Relaxed structures from a DFT study of these cases:
- an inhibitor layer of butyl(dimethylamino)dimethylsilane (bound by SiMe2(nBu)(NMe2) + H* → SiC6H15* + C2H7N) on methylated amorphous SiO2 (a model of SiOCH), with 2.8 Si-CH3 and 1.4 OH per nm²
- a full inhibitor layer of butyl(dimethylamino)dimethylsilane (bound by SiMe2(nBu)(NMe2) + H* → SiC6H15* + C2H7N) on methylated amorphous SiO2 (a model of SiOCH), with 2.8 Si-CH3 and 1.4 OH per nm²

They can include metastable forms and reference structures, such as a clean host or a free molecule. Learned potentials proposed many of the starting structures, and made any amorphous part.

A slab (C4H20O56Si29), relaxed in r2SCAN+rVV10 with the first 34 atoms held:
109
Lattice="12.0481 0 0 -0.1842 12.0409 0 0 0 32.5" pbc="T T F"
H 6.495 8.504 6
H 1.397 2.37 6.221
H 5.891 4.253 6.189
H 11.44 11.547 6.236
O 0.269 11.591 6.618
O 0.771 2.226 6.933
O 8.161 3.645 7.092
H 10.633 4.226 7.212
Si 6.606 3.958 7.436
Si 6.571 8.685 7.449
Si 0.771 0.764 7.654
O 7.192 10.182 7.744
H 2.94 4.14 7.884
Si 9.444 3.98 8.027
O 5.941 2.668 8.148
O 7.549 7.546 8.092
O 5.076 8.57 8.086
O 2.237 0.405 8.21
O 6.488 5.182 8.481
O 9.145 0.083 8.704
O 11.695 0.874 8.784
O 9.067 5.368 8.81
O 3.884 10.753 8.875
O 9.703 2.679 8.951
Si 7.654 6.183 8.968
Si 7.948 10.878 9.001
Si 3.326 0.06 9.347
Si 10.2 1.178 9.301
Si 4.285 9.267 9.312
O 8.806 9.659 9.647
O 2.968 8.441 9.835
O 6.863 11.426 10.101
O 5.329 9.28 10.562
O 2.308 11.819 10.685
Si 3.013 4.297 9.331
O 3.006 5.891 9.471
O 4.473 1.164 9.663
Si 5.367 2.515 9.669
O 4.383 3.746 9.989
O 1.801 3.593 10.151
O 7.306 6.465 10.516
Si 2.849 7.024 10.582
O 6.537 2.63 10.808
O 10.325 1.085 10.903
Si 9.203 9.482 11.212
O 1.409 6.795 11.296
O 10.682 10.029 11.476
O 11.729 3.255 11.551
O 4.137 7.032 11.581
Si 1.3 3.313 11.669
O 9.019 7.97 11.72
Si 7.093 11.468 11.715
Si 10.468 2.327 11.933
O 9.043 3.153 11.874
Si 4.969 8.401 11.917
Si 7.578 2.415 12.037
Si 7.675 7.093 11.952
Si 2.01 0.294 12.133
O 7.931 0.849 12.061
O 8.182 10.357 12.097
O 1.97 1.927 12.217
O 0.32 11.829 12.338
O 6.41 7.968 12.517
O 1.691 4.573 12.643
O 5.865 11.262 12.744
Si 1.162 6.119 12.758
Si 11.441 10.597 12.78
O 3.973 9.247 12.866
O 8.002 5.965 13.035
O 0.282 9.345 13.277
O 2.741 11.618 13.262
O 10.762 1.8 13.418
O 11.704 6.123 13.364
O 7.069 2.763 13.536
H 9.215 3.893 13.735
O 1.938 7.167 13.747
O 10.421 11.224 13.896
Si 3.357 10.279 13.956
Si 1.139 8.474 14.346
Si 5.966 11.248 14.411
Si 10.311 0.685 14.501
O 9.175 4.281 14.62
Si 8.504 5.772 14.575
H 7.063 9.119 14.713
H 8.279 10.387 14.724
O 8.77 1.013 14.824
O 6.22 0.731 14.925
Si 7.374 1.868 14.906
Si 11.303 6.48 14.942
O 2.259 9.506 14.88
O 4.533 10.71 14.949
O 9.712 6.81 14.955
C 7.275 10.134 15.053
H 6.239 5.451 15.444
O 0.062 7.858 15.382
C 7.104 6.049 15.73
H 6.812 7.1 15.693
H 11.432 4.169 15.781
O 11.149 0.87 15.873
H 11.852 0.251 16.07
H 0.877 5.076 16.09
C 11.834 5.136 16.078
H 7.247 10.144 16.145
C 7.24 2.771 16.495
H 6.313 3.341 16.556
H 8.082 3.431 16.681
H 7.367 5.816 16.762
H 11.508 5.347 17.099
H 7.213 2.012 17.281
